Relaxed structures: Ag2CdSiS4

In Ag2CdSiS4, one Ag atom in 8 was replaced by Mg, Zn or Pb. All runs used one cell of 32 atoms, in which the atoms and the lattice relaxed.

Mg substituting for Ag in Ag2CdSiS4 (Pmn21), 1 in 8, relaxed in r2SCAN:
32
Lattice="-0.0032 6.9617 6.5869 0.0101 -6.9581 6.5831 7.8637 -0.0054 6.5889" pbc="T T T"
Ag 1.995 1.179 3.321
S 2.166 -1.238 4.214
Ag 6.065 -1.215 6.61
Si 0.061 -4.714 6.66
Mg 1.948 -1.231 6.698
Cd 3.983 2.526 6.705
S 1.776 1.164 7.339
S 1.792 -5.742 7.387
S 0.048 -2.669 7.396
S 6.151 1.249 7.369
S 0.024 4.191 7.457
S 3.936 -2.179 7.803
S 3.848 4.784 7.903
Ag 5.827 1.224 9.867
Ag 2.089 1.256 9.86
Cd 7.813 -2.483 10.024
Si 3.896 -2.23 9.978
Si 3.941 4.717 10.032
S 2.147 -1.189 10.629
S 3.899 -4.23 10.699
S 5.647 -1.204 10.664
S 5.676 5.782 10.689
S 3.956 2.718 10.752
S 0.044 2.192 11.123
S 7.847 2.187 11.138
Ag 1.848 -1.206 13.142
Ag 5.879 -1.287 13.194
Si 7.844 2.202 13.263
Cd 3.992 2.422 13.316
S 6.127 1.154 13.99
Ag 5.827 1.276 16.506
Cd 7.826 -2.475 16.624

Mg substituting for Ag in Ag2CdSiS4 (Pmn21), 1 in 8, relaxed in PBEsol:
32
Lattice="-0.0084 6.8496 6.5256 0.012 -6.8459 6.5217 7.8094 -0.0093 6.5256" pbc="T T T"
Ag 1.973 1.188 3.295
S 2.136 -1.198 4.139
Ag 5.946 -1.224 6.537
Si 0.053 -4.662 6.609
Mg 1.922 -1.197 6.617
Cd 3.971 2.48 6.637
S 1.794 -5.682 7.342
S 0.028 -2.614 7.342
S 1.779 1.182 7.301
S 6.083 1.182 7.323
S 0 4.199 7.374
S 3.904 -2.148 7.724
S 3.856 4.729 7.784
Ag 2.041 1.22 9.773
Ag 5.794 1.216 9.78
Cd 7.758 -2.454 9.92
Si 3.878 -2.202 9.903
Si 3.916 4.638 9.921
S 3.889 -4.217 10.603
S 2.126 -1.161 10.57
S 5.633 -1.168 10.585
S 3.914 2.627 10.631
S 5.649 5.704 10.6
S 0.036 2.129 11.001
S 7.79 2.132 11.009
Ag 1.872 -1.211 13.038
Ag 5.88 -1.256 13.065
Si 7.782 2.19 13.142
Cd 3.947 2.376 13.171
S 6.064 1.131 13.872
Ag 5.805 1.256 16.339
Cd 7.779 -2.43 16.466

Mg substituting for Ag in Ag2CdSiS4 (Pmn21), 1 in 8, relaxed in r2SCAN+rVV10:
32
Lattice="-0.0055 6.9264 6.563 0.0139 -6.9218 6.5581 7.8082 -0.0084 6.5653" pbc="T T T"
Ag 1.981 1.175 3.302
S 2.141 -1.22 4.204
Si 0.064 -4.702 6.635
Ag 6.042 -1.22 6.572
Mg 1.936 -1.231 6.677
Cd 3.96 2.524 6.686
S 1.779 1.153 7.312
S 6.097 1.224 7.342
S 1.788 -5.733 7.361
S 0.048 -2.663 7.377
S 0.021 4.161 7.444
S 3.923 -2.168 7.77
S 3.805 4.774 7.874
Ag 5.774 1.225 9.822
Ag 2.094 1.267 9.813
Si 3.871 -2.21 9.94
Cd 7.757 -2.476 9.998
Si 3.91 4.705 9.998
S 2.126 -1.165 10.582
S 5.615 -1.184 10.63
S 5.639 5.776 10.648
S 3.866 -4.204 10.668
S 3.935 2.714 10.728
S 0.049 2.168 11.078
S 7.789 2.167 11.094
Ag 5.84 -1.307 13.141
Ag 1.814 -1.211 13.073
Si 7.79 2.177 13.216
Cd 3.971 2.4 13.279
S 6.084 1.12 13.942
Ag 5.776 1.291 16.436
Cd 7.768 -2.464 16.567

Zn substituting for Ag in Ag2CdSiS4 (Pmn21), 1 in 8, relaxed in r2SCAN:
32
Lattice="0 6.9115 6.5756 0.0088 -6.9123 6.5764 7.8502 -0.0051 6.5809" pbc="T T T"
Ag 1.973 1.134 3.331
S 2.165 -1.238 4.291
Si 0.087 -4.651 6.647
Ag 6.087 -1.199 6.633
Zn 1.949 -1.255 6.671
Cd 3.944 2.486 6.676
S 1.763 1.052 7.298
S 1.806 -5.683 7.39
S 0.095 -2.584 7.355
S 6.16 1.28 7.354
S 0.048 4.13 7.463
S 3.88 -2.093 7.759
S 3.827 4.74 7.924
Ag 2.094 1.244 9.796
Ag 5.826 1.219 9.838
Si 3.865 -2.207 9.946
Cd 7.808 -2.448 10.025
Si 3.941 4.675 10.049
S 2.134 -1.175 10.638
S 5.623 -1.198 10.64
S 3.882 -4.21 10.651
S 5.681 5.734 10.697
S 3.948 2.675 10.751
S 0.068 2.178 11.102
S 7.83 2.175 11.12
Ag 1.843 -1.195 13.144
Ag 5.833 -1.304 13.17
Si 7.826 2.145 13.243
Cd 3.991 2.447 13.308
S 6.094 1.134 13.971
Ag 5.838 1.262 16.491
Cd 7.825 -2.451 16.57

Zn substituting for Ag in Ag2CdSiS4 (Pmn21), 1 in 8, relaxed in PBEsol:
32
Lattice="-0.008 6.799 6.51 0.0137 -6.7976 6.5086 7.7997 -0.0113 6.5124" pbc="T T T"
Ag 1.958 1.142 3.306
S 2.138 -1.198 4.228
Ag 5.979 -1.212 6.548
Si 0.082 -4.593 6.589
Zn 1.934 -1.223 6.592
Cd 3.932 2.433 6.61
S 1.766 1.058 7.249
S 1.808 -5.62 7.339
S 0.082 -2.517 7.283
S 6.096 1.21 7.3
S 0.024 4.137 7.375
S 3.853 -2.057 7.668
S 3.828 4.678 7.798
Ag 2.044 1.207 9.704
Ag 5.793 1.211 9.746
Cd 7.758 -2.419 9.915
Si 3.851 -2.179 9.86
Si 3.912 4.596 9.933
S 3.875 -4.193 10.553
S 5.612 -1.163 10.553
S 2.116 -1.149 10.563
S 3.904 2.584 10.621
S 5.654 5.654 10.594
S 0.059 2.115 10.97
S 7.777 2.12 10.98
Ag 5.829 -1.273 13.035
Ag 1.87 -1.194 13.024
Si 7.769 2.13 13.111
Cd 3.946 2.399 13.155
S 6.034 1.112 13.844
Ag 5.811 1.247 16.313
Cd 7.78 -2.406 16.393

Zn substituting for Ag in Ag2CdSiS4 (Pmn21), 1 in 8, relaxed in r2SCAN+rVV10:
32
Lattice="-0.0042 6.8736 6.553 0.0137 -6.872 6.5513 7.7948 -0.0091 6.5575" pbc="T T T"
Ag 1.953 1.124 3.313
S 2.142 -1.223 4.284
Si 0.092 -4.633 6.621
Ag 6.072 -1.204 6.596
Zn 1.94 -1.255 6.65
Cd 3.917 2.484 6.654
S 0.094 -2.573 7.333
S 1.764 1.039 7.27
S 6.105 1.255 7.324
S 1.804 -5.667 7.365
S 0.045 4.096 7.454
S 3.87 -2.074 7.726
S 3.777 4.727 7.898
Ag 2.102 1.254 9.746
Ag 5.776 1.219 9.791
Si 3.839 -2.187 9.908
Cd 7.751 -2.439 10.001
Si 3.91 4.66 10.018
S 3.848 -4.184 10.616
S 5.589 -1.178 10.608
S 2.113 -1.15 10.591
S 3.928 2.667 10.729
S 5.643 5.723 10.659
S 0.076 2.154 11.058
S 7.77 2.157 11.078
Ag 5.787 -1.327 13.119
Ag 1.803 -1.195 13.076
Si 7.771 2.117 13.197
Cd 3.971 2.429 13.276
S 6.05 1.097 13.925
Ag 5.791 1.279 16.424
Cd 7.765 -2.438 16.509

Zn substituting for Ag in Ag2CdSiS4 (Pmn21), 1 in 8, relaxed in HSE06:
32
Lattice="0.0057 6.9489 6.5843 0.0023 -6.9519 6.5874 7.886 0.0007 6.5903" pbc="T T T"
Ag 1.989 1.151 3.345
S 2.174 -1.259 4.274
S 0.055 -4.74 4.541
Si 0.083 -4.671 6.663
Zn 1.946 -1.254 6.675
Ag 6.071 -1.197 6.653
Cd 3.968 2.486 6.691
S 1.754 1.075 7.306
S 1.811 -5.693 7.393
S 0.09 -2.608 7.375
S 6.204 1.301 7.368
S 0.052 4.163 7.46
S 3.879 -2.121 7.777
S 3.872 4.745 7.928
Ag 2.078 1.231 9.832
Ag 5.864 1.216 9.874
Cd 7.84 -2.467 10.023
Si 3.883 -2.231 9.965
Si 3.963 4.695 10.053
S 5.645 -1.224 10.646
S 3.907 -4.229 10.674
S 2.149 -1.205 10.655
S 3.96 2.694 10.749
S 5.71 5.74 10.704
S 7.87 2.207 11.137
Ag 5.87 -1.271 13.199
Ag 1.889 -1.193 13.187
Si 7.862 2.18 13.261
Cd 3.999 2.475 13.302
S 6.117 1.185 13.98
Ag 5.874 1.248 16.523
Cd 7.867 -2.463 16.598

Pb substituting for Ag in Ag2CdSiS4 (Pmn21), 1 in 8, relaxed in r2SCAN:
32
Lattice="-0.0088 7.2773 6.7533 0.0117 -7.1284 6.5951 7.5879 0.0633 6.6746" pbc="T T T"
Ag 2.039 1.323 3.305
S 2.027 -1.266 3.687
S 0.018 -4.864 4.647
S 0.037 2.278 4.74
Pb 1.517 -0.86 6.436
Ag 5.463 -1.165 6.601
Si 0.018 -4.939 6.792
Cd 3.932 2.748 6.861
S 1.793 -5.98 7.377
S 5.856 1.184 7.539
S 1.744 1.681 7.732
S 3.649 -2.255 8.017
Cd 7.476 -2.64 9.975
Si 3.847 4.966 10.03
Ag 5.61 1.294 10.088
Si 3.79 -2.265 10.155
Ag 2.015 1.257 10.254
S 5.53 -1.189 10.808
S 5.501 6.068 10.842
S 3.809 -4.266 10.911
S 2.063 -1.194 10.862
S 3.835 3.004 10.882
Ag 6.115 -0.899 13.293
Ag 1.923 -1.19 13.417
Si 7.562 2.589 13.541
Cd 3.778 2.834 13.47
S 5.851 1.49 14.233
S 7.445 4.616 14.165
S 7.545 -2.946 14.33
S 4.043 -2.099 14.503
Ag 5.636 1.423 16.751
Cd 7.582 -2.526 16.876

Pb substituting for Ag in Ag2CdSiS4 (Pmn21), 1 in 8, relaxed in PBEsol:
32
Lattice="-0.0171 7.098 6.6978 -0.0103 -6.9666 6.5557 7.5429 0.0622 6.6099" pbc="T T T"
Ag 2.009 1.302 3.286
S 2.007 -1.226 3.631
S 0.007 -4.771 4.607
S 0.036 2.185 4.68
Pb 1.453 -0.859 6.35
Ag 5.398 -1.202 6.543
Si -0.006 -4.828 6.76
Cd 3.906 2.643 6.785
S 1.783 -5.843 7.361
S 5.816 1.112 7.48
S 1.742 1.612 7.693
S 3.562 -2.15 7.933
Cd 7.415 -2.573 9.877
Si 3.826 4.829 9.941
Ag 5.604 1.278 9.965
Si 3.758 -2.204 10.085
Cd -0.014 -2.511 10.162
Ag 1.967 1.254 10.161
S 5.51 -1.13 10.744
S 3.78 -4.223 10.82
S 2.035 -1.14 10.833
S 3.82 2.86 10.791
S 5.468 5.945 10.774
Ag 6.012 -0.916 13.184
Ag 1.89 -1.178 13.335
Si 7.513 2.511 13.422
Cd 3.746 2.769 13.356
S 7.395 4.548 14.036
S 5.796 1.419 14.128
S 7.433 -2.833 14.245
S 3.989 -2.054 14.365
Ag 5.606 1.402 16.596

Pb substituting for Ag in Ag2CdSiS4 (Pmn21), 1 in 8, relaxed in r2SCAN+rVV10:
32
Lattice="-0.0142 7.2608 6.7495 0.0019 -7.0694 6.5451 7.5093 0.0869 6.639" pbc="T T T"
Ag 2.049 1.299 3.287
S 1.972 -1.266 3.649
S 0.009 -4.857 4.602
S 0.056 2.26 4.729
Pb 1.557 -0.76 6.39
Ag 5.33 -1.08 6.53
Si 0.015 -4.898 6.743
Cd 3.89 2.764 6.854
S 1.782 -5.947 7.324
S 5.792 1.202 7.534
S 1.72 1.735 7.757
S 3.594 -2.211 7.985
Cd 7.369 -2.628 9.892
Si 3.796 4.98 9.989
Si 3.733 -2.216 10.12
Ag 5.549 1.315 10.064
Ag 2.037 1.276 10.258
S 2.007 -1.157 10.823
S 5.475 -1.149 10.768
S 5.445 6.084 10.796
S 3.755 -4.216 10.868
S 3.81 3.029 10.858
Ag 6.088 -0.855 13.232
Ag 1.861 -1.163 13.363
Cd 3.721 2.875 13.43
Si 7.468 2.629 13.488
S 7.302 4.656 14.089
S 7.505 -2.872 14.222
S 5.77 1.507 14.165
S 4.002 -2.021 14.418
Ag 5.535 1.483 16.661
Cd 7.479 -2.476 16.76

Pb substituting for Ag in Ag2CdSiS4 (Pmn21), 1 in 8, relaxed in HSE06:
32
Lattice="0.0063 7.2864 6.7541 0.0215 -7.1632 6.6238 7.6345 0.053 6.7035" pbc="T T T"
Ag 2.012 1.335 3.317
S 2.067 -1.281 3.681
S 0.028 -4.859 4.682
S 0.03 2.311 4.754
Pb 1.493 -0.926 6.41
Ag 5.534 -1.21 6.656
Si 0.03 -4.95 6.83
Cd 3.953 2.722 6.866
S 1.816 -5.977 7.401
S 5.906 1.186 7.549
S 1.754 1.627 7.702
S 3.645 -2.24 8.047
Cd 7.551 -2.647 10.038
Ag 5.682 1.274 10.116
Si 3.895 4.94 10.05
Cd 0.034 -2.599 10.241
Si 3.83 -2.308 10.183
Ag 1.991 1.232 10.241
S 5.574 -1.234 10.831
S 3.844 -4.308 10.942
S 2.112 -1.232 10.912
S 3.856 2.983 10.905
S 5.545 6.039 10.87
Ag 6.132 -0.883 13.308
Ag 1.994 -1.208 13.484
Cd 3.812 2.866 13.5
Si 7.621 2.573 13.587
S 7.542 4.593 14.23
S 5.891 1.517 14.279
S 7.589 -2.982 14.406
S 4.107 -2.172 14.555
Ag 5.728 1.376 16.816
